Relaxed surfaces of InPF6 (R-3)

Miller indices refer to the conventional cell with roughly a = 7.4 Å, c = 7.5 Å. A slab's termination, or an adsorbate's site, needn't be the most stable one. Unless it was free, the lattice is the bulk crystal's, which may come from another functional.

A (11-20) slab (18 F, 3 In and 3 P atoms), relaxed in r2SCAN:
24
Lattice="4.9056 0 0 -1.1355 6.4241 0 0 0 24.2081" pbc="T T F"
F 3.016 5.794 7.242
F 1.257 0.431 7.53
F 4.234 1.476 8.172
P 0.023 0.034 8.47
In 1.906 3.221 8.534
F -0.42 5.024 8.816
F 2.555 6.071 9.457
F 0.797 0.703 9.745
F 3.526 2.624 10.83
F 0.708 3.531 11.155
F 3.754 4.687 11.803
In 2.453 0 12.104
P -0.568 3.212 12.104
F 0.016 1.738 12.406
F 3.062 2.894 13.053
F 0.244 3.801 13.378
F 2.973 5.721 14.463
F 1.215 0.353 14.751
F 4.191 1.4 15.392
In 1.864 3.204 15.675
P 3.747 6.39 15.738
F -0.463 4.948 16.036
F 2.513 5.993 16.678
F 0.754 0.63 16.966

A (10-10) slab (30 F, 5 In and 5 P atoms), relaxed in r2SCAN with the first 14 atoms held:
40
Lattice="7.4487 0 0 0 7.328 0 0 0 25.3572" pbc="T T F"
F 5.905 1.27 10.919
F 3.422 3.337 11.401
F 5.905 6.385 11.485
F 4.027 0.327 11.841
F 1.544 4.607 11.757
F 1.544 2.394 12.323
P 2.483 3.664 12.679
In 6.207 3.664 12.679
F 3.422 4.934 13.034
F 0.939 7.001 13.516
F 3.422 2.721 13.601
F 6.51 0.943 13.872
F 1.544 3.991 13.956
F 6.51 6.058 14.438
F 1.16 3.312 7.238
F 6.725 4.581 7.592
F 6.726 2.373 8.175
P 0.22 3.643 8.485
In 4.043 3.632 8.653
F 1.161 4.92 8.861
F 5.877 6.998 9.291
F 1.162 2.71 9.438
F 4.01 0.952 9.646
F 6.728 3.984 9.794
F 4.007 6.056 10.213
In 1.135 7.303 10.516
P 4.959 7.327 10.561
P 0.006 0.001 14.797
In 3.831 0.025 14.841
F 0.959 1.272 15.145
F 5.687 3.344 15.563
F 0.956 6.376 15.711
F 3.804 4.618 15.92
F 6.538 0.33 16.066
F 3.804 2.408 16.496
In 0.922 3.696 16.704
P 4.746 3.685 16.873
F 5.688 4.955 17.182
F 5.69 2.747 17.765
F 3.805 4.016 18.12

A (01-12) slab (24 F, 4 In and 4 P atoms), relaxed in r2SCAN:
32
Lattice="4.9056 0 0 0 7.328 0 0 0 26.8897" pbc="T T F"
F 4.251 3.335 7.38
F 2.688 4.865 8.076
F 2.308 2.601 8.332
In 0.525 0.091 8.628
P 3.468 3.635 8.724
F 4.672 4.642 9.217
F 4.299 2.404 9.473
F 2.735 3.911 10.162
F 3.231 7.05 10.177
F 1.726 1.259 10.929
F 1.273 6.374 11.133
P 2.512 0.004 11.617
In 0.435 3.691 11.777
F 3.719 0.968 12.039
F 3.257 6.058 12.247
F 1.763 0.287 13.007
F 2.939 3.377 13.883
F 1.445 4.934 14.643
F 0.982 2.696 14.85
In 4.267 7.301 15.113
P 2.19 3.66 15.273
F 3.428 4.618 15.757
F 2.976 2.405 15.96
F 1.471 3.942 16.713
F 1.967 7.081 16.728
F 0.403 1.26 17.417
F 0.03 6.35 17.673
P 1.234 0.029 18.166
In 4.176 3.573 18.262
F 2.393 1.063 18.557
F 2.014 6.127 18.814
F 0.45 0.329 19.51

A (3-1-21) slab (60 F, 10 In and 10 P atoms), relaxed in r2SCAN with the first 30 atoms held:
80
Lattice="9.8111 0 0 1.7032 10.3093 0 0 0 25.7559" pbc="T T F"
F 5.414 7.364 11.418
F 10.32 7.364 11.418
F 2.406 8.623 11.598
F 7.312 8.623 11.598
F 5.259 9.649 11.558
F 10.164 9.649 11.558
In 3.021 5.607 11.736
In 7.926 5.607 11.736
F 0.782 1.564 11.915
F 5.688 1.564 11.915
F 3.635 2.59 11.874
F 8.541 2.59 11.874
F 5.532 3.85 12.055
F 10.438 3.85 12.055
P 4.906 2.604 12.878
P 9.811 2.604 12.878
F 4.279 1.359 13.701
F 9.184 1.359 13.701
F 4.123 3.645 13.841
F 9.029 3.645 13.841
F 1.271 2.619 13.881
F 6.176 2.619 13.881
In 3.588 9.911 14.02
In 8.494 9.911 14.02
F 1.35 5.869 14.198
F 6.255 5.869 14.198
F 4.203 6.895 14.158
F 9.108 6.895 14.158
F 6.1 8.154 14.338
F 11.006 8.154 14.338
F 4.191 4.219 7.334
F 6.219 3.129 7.419
F 9.176 4.228 7.43
F 1.367 3.127 7.458
F 6.113 5.427 7.518
In 3.481 6.89 7.521
F 1.325 5.417 7.644
P 5.472 4.21 8.322
P 10.41 4.175 8.409
F 9.756 2.907 9.229
F 4.784 3.008 9.189
F 4.67 5.304 9.282
F 1.894 4.1 9.441
F 6.702 4.216 9.378
F 9.708 5.197 9.429
In 2.488 1.402 9.557
In 7.406 1.369 9.557
F 1.951 7.541 9.645
F 6.816 7.578 9.632
F 4.762 8.592 9.587
F 9.715 8.584 9.58
F 1.786 9.842 9.768
F 6.661 9.864 9.77
P 6.046 8.604 10.585
P 10.946 8.605 10.592
P 5.468 6.914 15.17
P 10.38 6.914 15.164
F 4.854 5.654 15.986
F 9.729 5.676 15.988
F 4.699 7.94 16.124
F 9.564 7.977 16.111
In 2.405 3.84 16.199
In 7.323 3.806 16.199
F 1.799 6.934 16.176
F 6.752 6.926 16.169
F 0.103 0.012 16.327
F 7.917 1.109 16.315
F 3.109 0.993 16.378
F 9.866 2.302 16.527
F 6.844 10.214 16.474
F 5.027 2.201 16.567
P 9.213 1.034 17.347
P 4.34 0.999 17.434
F 10.189 10.101 18.112
In 8.033 8.628 18.235
F 5.401 10.091 18.238
F 0.635 0.981 18.326
F 3.592 2.08 18.337
F 8.444 2.081 18.298
F 5.62 0.99 18.422
